Relaxed crystal structures

Pd3PtAl3Ge (R3), relaxed in r2SCAN:
{"group": "R3", "cell": {"a": 6.934, "c": 8.407}, "sites": [["Pd", "9b", 0.0337, 0.7703, 0], ["Pt", "3a", 0, 0, 0.5331], ["Al", "9b", 0.1088, 0.4005, 0.4328], ["Ge", "3a", 0, 0, 0.227]]}

Pd3PtGa4 (R3), relaxed in r2SCAN:
{"group": "R3", "cell": {"a": 6.959, "c": 8.464}, "sites": [["Pd", "9b", 0.0233, 0.7637, 0], ["Pt", "3a", 0, 0, 0.5231], ["Ga", "9b", 0.1057, 0.3957, 0.4325], ["Ga", "3a", 0, 0, 0.223]]}

Pd5Pt3As16 (R-3), relaxed in r2SCAN:
{"group": "R-3", "cell": {"a": 8.519, "c": 20.843}, "sites": [["Pd", "3a", 0, 0, 0], ["Pd", "3b", 0, 0, 0.5], ["Pd", "9e", 0.5, 0, 0], ["Pt", "9d", 0.5, 0, 0.5], ["As", "6c", 0, 0, 0.1923], ["As", "6c", 0, 0, 0.3083], ["As", "18f", 0.0892, 0.6787, 0.1029], ["As", "18f", 0.0889, 0.6785, 0.6026]]}

Pd5Pt3SiAs15 (R3), relaxed in r2SCAN:
{"group": "R3", "cell": {"a": 8.501, "c": 20.815}, "sites": [["Pd", "3a", 0, 0, 0], ["Pd", "3a", 0, 0, 0.501], ["Pd", "9b", 0.5003, 0.0008, 0.0014], ["Pt", "9b", 0.5034, 0.0071, 0.501], ["Si", "3a", 0, 0, 0.1924], ["As", "3a", 0, 0, 0.8097], ["As", "3a", 0, 0, 0.3065], ["As", "3a", 0, 0, 0.6939], ["As", "9b", 0.0888, 0.6795, 0.104], ["As", "9b", 0.9126, 0.3234, 0.898], ["As", "9b", 0.0874, 0.6781, 0.6026], ["As", "9b", 0.9093, 0.3214, 0.3985]]}

Pd5Pt3As2Te14 (P-3m1), relaxed in r2SCAN:
{"group": "P-3m1", "cell": {"a": 8.065, "c": 10.44}, "sites": [["Pd", "1a", 0, 0, 0], ["Pt", "3e", 0.5, 0, 0], ["Pd", "1b", 0, 0, 0.5], ["Pd", "3f", 0.5, 0, 0.5], ["As", "2d", "1/3", "2/3", 0.8893], ["Te", "6i", 0.1693, 0.8307, 0.1287], ["Te", "2d", "1/3", "2/3", 0.3656], ["Te", "6i", 0.1689, 0.8311, 0.6319]]}

Pd6Pt3AsTe17 (P3m1), relaxed in r2SCAN:
{"group": "P3m1", "cell": {"a": 12.15, "c": 5.24}, "sites": [["Pt", "3d", 0.1084, 0.8916, 0], ["Pd", "3d", 0.4447, 0.5553, -0.0031], ["Pd", "3d", 0.7788, 0.2212, -0.0023], ["As", "1a", 0, 0, 0.22], ["Te", "1b", "1/3", "2/3", 0.254], ["Te", "1c", "2/3", "1/3", 0.2571], ["Te", "6e", 0.3298, -0.002, 0.2591], ["Te", "3d", 0.2214, 0.7786, 0.7346], ["Te", "3d", 0.5561, 0.4439, 0.7373], ["Te", "3d", 0.8913, 0.1087, 0.7371]]}

Pd4Pt2AsTe11 (P-3m1), relaxed in r2SCAN:
{"group": "P-3m1", "cell": {"a": 8.086, "c": 15.687}, "sites": [["Pt", "1a", 0, 0, 0], ["Pt", "3e", 0.5, 0, 0], ["Pd", "2c", 0, 0, 0.3286], ["Pd", "6i", 0.5005, 0.4995, 0.3328], ["As", "2d", "1/3", "2/3", 0.9261], ["Te", "6i", 0.1681, 0.8319, 0.085], ["Te", "2d", "1/3", "2/3", 0.247], ["Te", "6i", 0.83, 0.17, 0.243], ["Te", "2d", "1/3", "2/3", 0.5784], ["Te", "6i", 0.1653, 0.8347, 0.4188]]}
